Relaxed structures: Zr3La on amorphous Al2O3

The learned potential PET-MAD made the oxide and the electrode by melting and quenching. DFT then relaxed the atoms toward forces of 0.1 eV/Å.

A periodic stack of oxide and electrode (Al58La11O87Zr34), relaxed in r2SCAN:
190
Lattice="10.5 0 0 0 10.5 0 0 0 27.5258" pbc="T T T"
O 6.918 8.903 0
O 2.076 8.038 0.166
O 6.198 3.855 0.368
O 8.96 4.688 0.44
O 3.588 4.632 0.512
Al 0.43 1.068 0.618
Al 2.775 6.365 0.584
O 3.997 1.773 0.706
Al 5.746 2.205 0.722
O 6.207 6.313 0.682
Al 3.563 0.011 0.8
O 1.127 5.819 0.86
Al 2.848 3.122 1.002
O 1.736 10.426 1.126
Al 7.313 5.012 1.25
Al 5.57 7.895 1.363
O 9.742 8.577 1.386
Al 1.062 8.714 1.393
Al 10.131 5.487 1.56
O 4.938 9.756 1.69
O 3.942 7.182 1.889
O 10.162 1.74 2.077
O 8.654 6.364 2.291
O 6.136 1.784 2.421
O 7.952 10.123 2.551
O 2.381 2.983 2.744
Al 8.43 8.29 2.697
Al 6.195 10.495 2.752
O 7.257 4.358 2.95
O 6.588 8.014 2.851
O 0.122 4.534 2.978
O 1.521 8.129 3
Al 0.613 2.864 3.073
Al 9.109 0.782 3.263
Al 3.063 7.219 3.427
O 2.66 5.55 3.696
Al 6.601 2.929 3.817
Al 8.219 5.585 3.884
O 10.314 10.211 3.961
O 8.046 1.84 4.229
Al 3.143 3.918 4.183
O 9.101 8.001 4.316
Al 0.423 8.544 4.441
O 5.724 10.031 4.358
Al 0.78 5.432 4.533
O 0.248 2.168 4.613
O 4.753 3.177 4.616
Al 5.935 8.107 4.552
O 4.08 7.925 4.766
O 6.869 6.403 4.885
O 9.527 5.463 5.008
O 1.112 7.032 5.263
Al 0.532 0.531 5.427
O 1.737 4.118 5.405
O 1.617 9.571 5.437
O 7.072 3.625 5.61
Al 8.297 2.128 6.042
Al 8.39 7.544 5.998
O 6.875 8.673 6.069
Al 3.136 8.876 6.058
Al 5.937 10.277 6.084
Al 0.682 2.961 6.21
Al 6.699 5.273 6.313
O 9.463 0.758 6.388
Al 5.373 2.965 6.396
O 1.654 1.516 6.527
O 6.58 1.376 6.563
O 4.231 10.138 6.702
O 9.833 8.219 6.825
O 9.559 3.362 6.861
O 5.258 4.675 7.047
Al 0.85 7.279 7.038
O 8.023 6.084 7.128
O 2.456 7.968 7.433
O 4.223 2.31 7.582
Al 2.941 1.056 7.695
Al 9.308 4.963 7.803
O 0.383 5.834 7.879
La 9.49 9.974 8.376
La 4.003 4.341 9.163
La 5.678 0.781 9.418
Zr 2.784 8.953 9.368
Zr 9.431 2.986 9.981
Zr 0.18 6.029 10.142
Zr 1.614 1.31 10.338
Zr 7.628 5.401 10.367
Zr 5.506 8.178 11.079
Zr 8.447 8.045 11.272
Zr 0.482 9.111 11.32
Zr 6.694 2.949 11.399
Zr 8.703 0.61 11.636
Zr 1.737 4.256 11.974
Zr 3.591 10.255 12.011
Zr 2.551 7.23 12.089
Zr 4.804 5.483 12.268
Zr 3.692 2.616 12.588
Zr 9.339 3.967 12.767
Zr 6.294 0.053 13.114
Zr 0.936 1.33 13.273
Zr 10.424 6.601 13.369
Zr 7.211 6.531 13.471
Zr 8.912 9.133 14.188
Zr 4.63 8.207 14.355
La 6.156 3.328 14.575
Zr 1.523 8.976 14.639
Zr 8.856 1.523 14.689
Zr 2.897 5.595 14.729
Zr 3.649 0.495 15
Zr 0.744 3.621 15.239
Zr 8.772 5.564 15.689
Zr 5.729 5.811 16.095
Zr 7.015 8.154 16.356
Zr 6.401 0.614 16.545
Zr 0.908 0.898 16.543
La 3.803 2.803 16.869
La 0.512 7.439 17.085
Zr 8.233 2.87 17.169
Zr 9.052 10.206 17.247
La 3.676 9.365 17.959
La 0.48 3.814 18.701
La 3.554 5.757 18.86
La 7.868 6.056 18.962
Al 5.969 3.097 19.179
Al 0.584 10.193 19.406
O 3.884 7.905 19.893
O 2.208 9.879 19.988
La 8.441 1.616 20.558
O 10.33 2.894 20.644
O 1.971 5.086 20.659
O 6.823 7.304 20.708
O 6.22 2.609 20.908
O 10.008 10.181 20.861
O 4.508 5.648 21.109
Al 5.109 7.302 21.077
Al 0.6 6.274 21.154
Al 2.899 8.905 21.253
O 9.584 7.306 21.782
Al 3.25 4.63 21.892
O 1.825 7.563 21.934
O 4.609 8.685 22.102
Al 9.733 9.056 22.13
Al 0.439 3.289 22.215
Al 7.804 7.3 22.157
O 2.204 3.115 22.417
Al 5.898 2.383 22.634
O 0.2 5.046 22.611
O 8.009 8.987 22.715
O 7.278 1.125 22.777
O 2.619 10.037 22.816
O 4.548 3.619 22.989
O 9.846 2.396 23.232
O 6.98 6.277 23.216
O 4.595 1.127 23.337
O 3.119 5.613 23.487
Al 4.304 9.706 23.534
Al 3.25 2.281 23.6
Al 2.395 7.183 23.576
O 10.493 9.496 23.652
Al 7.272 10.155 23.75
O 7.079 3.363 23.751
Al 8.364 2.136 24.041
Al 1.468 10.394 24.075
Al 7.137 5.035 24.348
Al 10.456 5.43 24.287
Al 4.23 4.65 24.438
O 0.861 6.938 24.54
O 3.493 8.246 24.474
O 1.826 1.523 24.586
O 5.833 9.681 24.664
O 8.214 0.486 24.968
O 8.801 5.284 25.024
Al 0.132 8.458 25.132
O 3.275 3.389 25.201
O 5.638 5.06 25.416
O 0.504 4.212 25.538
O 1.547 9.422 25.594
Al 1.673 2.891 25.728
O 8.653 2.718 25.901
O 9.293 8.205 26.104
Al 3.045 8.384 26.209
Al 9.373 4.218 26.327
Al 5.861 9.896 26.454
Al 8.189 1.2 26.553
O 3.888 6.717 26.702
O 4.109 9.754 26.788
O 6.478 1.04 27.074
Al 5.092 5.328 27.16
O 9.434 0.309 27.431
O 1.45 2.448 27.479
Al 8.748 9.044 27.465

A periodic stack of oxide and electrode (Al58La11O87Zr34), relaxed in r2SCAN:
190
Lattice="10.5 0 0 0 10.5 0 0 0 27.0828" pbc="T T T"
O 4.911 2.582 0.024
O 4.232 5.474 0.119
O 10.45 7.584 0.136
O 6.046 10.431 0.237
Al 6.003 8.725 0.275
O 7.098 4.341 0.411
Al 5.404 4.226 0.621
O 7.711 8.154 0.581
O 0.648 1.813 0.672
Al 0.951 3.562 0.745
Al 5.921 1.418 1.028
Al 2.714 5.511 1.071
O 4.737 8.184 1.304
O 0.609 9.798 1.25
Al 8.232 3.607 1.473
O 7.644 1.876 1.597
O 9.992 4.103 1.599
O 2.484 3.84 1.738
Al 0.506 8.072 1.893
O 1.922 6.83 1.961
Al 0.867 0.795 2.169
Al 7.912 7.746 2.289
O 5.137 4.172 2.446
O 4.846 1.531 2.458
O 9.493 7.005 2.495
Al 8.269 0.677 2.79
Al 3.637 2.924 2.778
O 2.438 1.125 2.86
O 6.489 6.825 2.88
Al 4.901 7.728 2.938
O 7.886 9.388 2.933
O 8.081 4.56 3.01
Al 9.768 5.293 2.993
Al 3.941 0.281 3.338
O 9.967 1.032 3.267
Al 6.408 5.081 3.381
O 0.987 8.398 3.717
O 3.886 6.569 3.817
Al 2.022 6.845 3.792
O 4.598 9.21 3.863
O 0.71 5.537 4.025
O 7.293 0.893 4.199
O 3.196 3.288 4.511
Al 7.629 9.488 4.769
O 4.151 0.73 5.018
O 6.547 5.082 5.129
Al 10.046 1.05 5.194
O 9.287 9.891 5.217
O 0.19 2.721 5.339
O 7.633 7.805 5.299
Al 0.299 8.963 5.311
O 2.206 6.825 5.587
Al 4.051 2.276 5.732
Al 1.759 3.389 5.658
Al 3.944 6.567 5.691
Al 6.964 1.395 5.831
O 9.313 5.189 5.768
Al 7.839 6.165 5.798
Al 4.613 9.662 5.828
O 1.014 0.055 5.905
Al 0.528 5.999 5.853
O 6.428 10.145 6.117
O 5.699 2.601 6.216
O 8.636 1.785 6.286
O 4.794 7.957 6.309
O 10.47 7.622 6.414
Al 9.479 3.479 6.649
O 1.289 4.668 6.74
O 4.387 5.187 6.694
O 2.645 2.28 6.817
Al 6.06 4.488 6.846
O 3.575 10.181 7.259
Al 1.979 0.584 7.415
O 7.13 6.072 7.426
La 6.872 8.354 7.826
La 0.547 7.998 8.789
La 9.168 1.051 9.024
La 5.161 2.355 9.15
La 1.432 3.684 9.069
La 4.117 5.871 9.063
Zr 3.716 9.621 9.322
La 8.067 4.888 9.527
Zr 1.342 0.305 10.675
Zr 6.201 9.837 10.689
Zr 2.915 7.26 11.302
Zr 8.793 8.55 11.346
Zr 0.27 5.91 11.447
Zr 7.33 1.889 11.51
Zr 4.178 1.545 11.788
Zr 10.264 3.067 12.085
Zr 5.618 4.262 12.088
Zr 5.948 7.316 12.256
Zr 2.657 4.292 12.473
Zr 3.688 9.512 12.696
Zr 9.563 0.421 13.037
Zr 8.217 5.46 13.143
Zr 0.866 8.41 13.272
Zr 6.658 10.128 13.634
Zr 1.927 1.272 13.861
Zr 7.583 2.916 14.274
Zr 3.185 6.769 14.54
Zr 0.354 5.447 14.586
Zr 8.768 8.026 14.609
Zr 4.796 1.626 14.89
Zr 5.703 5.18 14.858
Zr 10.34 2.617 15.275
Zr 2.872 3.939 15.547
Zr 6.182 8.065 15.719
Zr 3.412 9.441 15.768
Zr 0.169 10.159 15.996
Zr 7.941 0.768 16.275
Zr 0.823 7.52 16.407
Zr 8.258 5.494 16.541
Zr 2.486 1.451 16.904
Zr 5.474 10.468 17.653
La 5.774 3.072 17.837
La 4.799 6.656 17.907
La 8.377 8.673 18.312
La 0.519 4.03 18.37
Al 8.22 4.83 19.502
O 3.793 7.752 19.872
O 5.583 10.233 19.89
O 9.266 3.436 20.007
O 1.956 5.208 20.117
O 5.868 2.656 20.273
O 0.952 7.892 20.317
Al 2.377 6.872 20.425
O 1.127 2.542 20.671
Al 4.331 9.243 20.671
Al 6.4 1.064 20.798
Al 9.38 6.951 20.807
O 2.818 10.315 20.763
O 0.006 0.252 20.929
O 8.663 8.581 20.86
Al 9.84 2.093 21.006
Al 1.225 9.484 20.966
O 8.149 1.031 21.132
O 7.994 5.753 21.088
O 3.47 2.901 21.236
Al 2.037 3.962 21.306
Al 2.435 1.451 21.351
Al 5.112 3.549 21.63
Al 9.002 10.078 21.647
O 5.192 5.345 21.725
O 2.726 6.781 22.215
O 4.81 8.652 22.279
O 5.671 0.805 22.439
O 10.144 6.73 22.414
O 6.905 3.464 22.548
Al 6.976 5.33 22.471
Al 4.55 6.805 22.72
O 1.191 9.052 22.719
O 9.954 2.656 22.793
O 1.807 1.148 22.99
Al 1.237 7.32 23.004
O 1.86 4.054 23.088
O 6.343 6.747 23.375
O 9.369 10.222 23.383
Al 8.424 3.176 23.467
O 4.696 3.335 23.462
Al 5.895 2.052 23.743
Al 5.111 9.953 23.679
O 8.447 4.934 23.806
Al 0.657 10.4 23.817
Al 1.113 2.542 23.912
Al 9.498 6.298 24.017
Al 3.338 4.19 24.142
O 6.834 9.544 24.318
O 7.613 1.843 24.409
O 3.935 5.876 24.377
O 0.69 6.58 24.581
Al 6.891 7.8 24.62
Al 8.238 0.166 24.699
O 3.992 8.969 24.658
O 4.868 1.008 24.765
O 0.335 1.377 25.016
O 8.598 7.488 25.032
O 2.648 2.956 25.238
O 1.063 9.484 25.329
Al 2.758 9.285 25.798
Al 3.75 1.697 25.941
Al 4.23 6.762 25.894
O 5.801 7.558 25.984
O 9.135 10.148 26.168
Al 1.117 6.718 26.26
O 2.688 7.541 26.388
Al 0.611 0.382 26.526
Al 9.063 8.42 26.535
O 2.717 0.394 26.563
O 1.414 5.11 26.952

A periodic stack of oxide and electrode (Al58La11O87Zr34), relaxed in r2SCAN:
190
Lattice="10.5 0 0 0 10.5 0 0 0 27.0566" pbc="T T T"
O 4.851 2.73 0.069
Al 2.116 8.186 0.105
Al 3.955 1.217 0.201
O 6.042 7.398 0.385
Al 10.168 9.734 0.434
Al 9.63 5.381 0.592
Al 2.36 5.567 0.614
O 5.415 10.414 0.558
O 1.5 9.695 0.691
Al 6.367 3.175 0.766
O 8.99 3.678 0.772
Al 4.894 8.743 0.758
Al 7.107 0.03 0.968
O 10.128 0.931 0.977
O 7.392 1.76 1.013
O 0.713 5.122 1.241
O 8.507 6.489 1.34
Al 1.488 0.951 1.469
O 2.688 7.152 1.495
Al 6.776 6.264 1.604
Al 9.084 2.137 1.743
O 5.991 4.662 1.772
O 9.985 8.584 1.796
O 3.391 1.182 1.971
O 2.943 4.529 2.073
O 7.265 9.473 2.436
O 4.477 8.797 2.48
O 0.925 2.442 2.608
Al 8.484 8.017 2.626
Al 1.3 4.168 2.686
Al 4.49 4.698 2.818
Al 3.365 7.516 3.072
O 1.037 10.484 3.128
O 7.052 6.993 3.21
Al 0.481 8.857 3.263
O 8.493 2.035 3.351
Al 4.065 1.658 3.545
Al 5.774 9.519 3.466
O 4.539 6.283 3.592
O 5.651 0.769 3.828
O 4.717 3.345 3.91
O 1.899 7.961 4
Al 1.1 1.418 4.115
O 9.483 8.273 4.136
O 0.888 4.708 4.223
Al 7.296 1.487 4.446
O 2.77 1.571 4.708
Al 6.117 6.849 4.733
O 5.535 8.555 4.905
O 7.91 0.242 5.525
O 0.219 1.287 5.574
O 6.757 2.726 5.62
Al 5.338 3.774 5.571
Al 1.74 7.483 5.745
Al 0.194 4.869 5.795
O 5.957 5.412 5.771
Al 9.211 7.722 5.81
O 0.148 6.7 5.983
O 7.516 7.267 6.041
O 9.075 4.405 6.055
O 3.008 6.448 6.263
Al 9.455 0.51 6.5
Al 8.008 3.326 6.782
O 4.096 3.614 6.773
O 1.788 8.852 6.833
O 9.449 9.156 6.876
La 6.425 9.461 6.892
O 1.375 4.158 6.951
La 2.248 1.761 7.157
Al 2.953 4.954 7.178
O 8.685 1.84 7.501
Al 6.706 6.048 7.464
O 6.986 4.118 8.02
Al 0.465 9.144 7.979
O 0.267 0.47 8.056
La 3.299 7.645 8.599
Al 9.963 2.081 8.871
Zr 4.852 4.284 9.156
Zr 1.249 4.253 9.451
La 6.9 1.639 9.576
La 8.384 8.367 9.655
Zr 8.084 4.86 9.927
Zr 5.898 6.965 10.136
Zr 4.711 9.899 10.627
La 0.948 0.146 10.693
La 0.404 6.922 10.707
Zr 3.201 2.602 11.254
Zr 9.065 2.398 11.569
Zr 3.695 5.519 11.918
Zr 7.611 9.907 12.132
Zr 6.186 4.026 12.156
Zr 0.978 4.321 12.621
Zr 2.458 7.994 12.593
Zr 7.923 6.718 12.688
Zr 5.445 1.153 12.905
Zr 2.889 0.226 13.246
Zr 5.313 8.385 13.409
Zr 10.225 9.271 13.382
Zr 0.328 1.666 14.011
Zr 8.704 4.104 14.016
Zr 3.571 3.212 14.344
Zr 7.838 1.033 14.567
Zr 0.282 6.774 14.606
Zr 6.06 5.817 14.927
Zr 7.951 8.232 15.396
Zr 3.195 6.138 15.475
Zr 2.231 9.038 15.575
Zr 0.875 4.013 15.781
Zr 6.178 3.265 16.156
La 5.205 10.424 16.156
Zr 10.137 10.049 16.445
Zr 2.191 1.486 16.734
Zr 8.967 2.45 16.691
Zr 8.713 5.511 16.889
Zr 3.332 4.096 17.73
Zr 1.122 6.549 17.684
La 5.454 6.77 18.13
La 7.415 0.289 18.484
Al 0.533 3.606 18.54
O 9.627 6.375 18.479
Al 9.378 8.117 18.771
La 2.489 9.825 18.977
O 1.608 5.037 19.189
O 0.647 8.273 19.528
O 4.157 4.918 19.618
O 0.379 2.699 20.116
Al 2.148 2.374 20.299
O 8.431 8.159 20.37
O 8.736 0.58 20.548
Al 2.525 5.308 20.697
O 6.619 5.955 20.698
O 2.177 0.737 20.933
Al 9.421 2.178 20.927
O 8.419 3.545 20.955
Al 5.091 5.115 21.064
Al 1.06 8.083 21.213
Al 8.956 9.559 21.375
O 2.463 3.726 21.587
O 1.262 6.369 21.582
O 2.662 8.782 21.581
Al 7.523 4.718 21.708
O 3.835 6.165 21.71
Al 7.27 7.443 21.656
O 5.9 3.846 22.069
O 0 9.16 22.148
O 5.654 8.012 22.182
Al 2.884 0.14 22.424
Al 3.922 7.804 22.424
O 7.706 9.116 22.516
O 3.729 1.788 22.74
O 9.692 1.877 22.682
O 8.021 6.1 22.776
Al 5.368 2.392 23.095
Al 6.117 9.555 23.15
O 4.341 9.861 23.144
Al 2.923 3.422 23.348
Al 1.008 5.897 23.252
O 6.653 1.103 23.379
O 10.206 4.735 23.529
Al 8.411 1.233 23.777
Al 10.392 3.031 23.832
O 2.451 5.147 23.918
O 0.05 7.271 23.906
Al 0.248 9.201 23.996
O 1.715 10.325 23.993
O 3.373 7.746 24.141
O 1.554 2.568 24.255
O 4.53 3.402 24.324
Al 9.107 6.202 24.269
O 9.111 10.203 24.274
O 8.999 2.53 24.941
O 5.885 8.924 24.898
Al 4.069 9.331 24.902
O 5.193 5.987 25.123
Al 3.269 6.216 25.138
Al 2.163 1.15 25.209
O 7.988 7.406 25.159
O 3.801 0.514 25.531
Al 8.635 9.009 25.496
Al 6.25 7.291 25.564
Al 4.965 4.205 25.823
O 9.28 5.266 25.881
O 10.409 8.939 25.864
Al 8.469 3.712 26.093
O 6.767 4.008 26.273
O 1.84 6.71 26.256
O 3.502 4.946 26.494
O 3.724 8.596 26.544
O 2.103 1.614 26.918
O 8.28 9.744 27.016
